Relaxed surfaces of TiHfN (P3m1)

Miller indices refer to the conventional cell with roughly a = 3.1 Å, c = 5.0 Å. A slab's termination, or an adsorbate's site, needn't be the most stable one. Unless it was free, the lattice is the bulk crystal's, which may come from another functional.

A (01-11) slab (5 Hf, 5 N and 5 Ti atoms, net moment 1.9 μB), relaxed in r2SCAN with the first 3 atoms held:
15
Lattice="3.1218 0 0 -1.5609 5.6568 0 0 0 24.9158" pbc="T T F"
Hf 1.561 5.238 12.25
N 1.561 1.167 12.413
Ti 0 2.587 12.666
Hf 1.561 2.724 7.541
N 0 4.234 7.656
Ti 1.561 5.638 8.029
Hf 0 3.907 9.909
N 1.561 5.53 10.056
Ti 1.561 1.314 10.269
Hf 1.561 0.871 14.645
N 0 2.459 14.805
Ti 1.561 3.898 14.971
Hf 0 2.245 16.966
N 1.561 3.79 17.184
Ti 0 5.133 17.198

A (0001) slab (3 Hf, 3 N and 3 Ti atoms, net moment 1.2 μB), relaxed in r2SCAN with the first 3 atoms held:
9
Lattice="3.1218 0 0 -1.5609 2.7035 0 0 0 27.3787" pbc="T T F"
Hf 0 1.802 12.469
N 1.561 0.901 13.783
Ti 0 0 14.91
Hf 0 1.802 7.516
N 1.561 0.901 8.822
Ti 0 0 9.92
Hf 0 1.802 17.436
N 1.561 0.901 18.761
Ti 0 0 19.824

A (01-12) slab (6 Hf, 6 N and 6 Ti atoms, net moment 1.9 μB), relaxed in r2SCAN with the first 6 atoms held:
18
Lattice="3.1218 0 0 0 7.3435 0 0 0 24.7243" pbc="T T F"
Ti 0 3.983 11.159
N 1.561 2.557 11.379
Hf 0 1.005 11.736
Ti 1.561 5.974 12.988
N 0 4.548 13.208
Hf 1.561 2.995 13.566
N 1.561 5.906 7.7
Ti 0 7.324 7.651
Hf 0 4.408 8.075
Ti 1.561 2.029 9.38
N 0 0.573 9.586
Hf 1.561 6.331 9.941
Ti 0 0.61 14.75
N 1.561 6.545 15.023
Hf 0 4.982 15.376
Ti 1.561 2.495 16.489
N 0 1.192 16.865
Hf 1.561 6.997 17.127

A (01-13) slab (8 Hf, 8 N and 8 Ti atoms, net moment 3.7 μB), relaxed in r2SCAN with the first 9 atoms held:
24
Lattice="3.1218 0 0 -1.5609 9.5117 0 0 0 26.026" pbc="T T F"
Hf 0 1.8 11.464
Ti 1.561 6.918 11.737
N 0 5.56 12.227
Hf 1.561 4.106 12.877
Ti 0 9.223 13.149
N 1.561 7.866 13.639
Hf 0 6.411 14.289
Ti 0 2.016 14.562
N 1.561 0.659 15.052
Ti 1.561 9.441 7.669
N 0 8.087 7.978
Hf 1.561 6.699 8.64
Ti 1.561 2.331 8.988
N 0 0.972 9.426
Hf 0 8.985 10.094
Ti 0 4.663 10.361
N 1.561 3.271 10.821
Hf 1.561 8.713 15.674
Ti 1.561 4.284 15.902
N 0 2.955 16.443
Hf 1.561 1.505 17.117
Ti 0 6.494 17.233
N 1.561 5.296 17.85
Hf 0 3.85 18.417
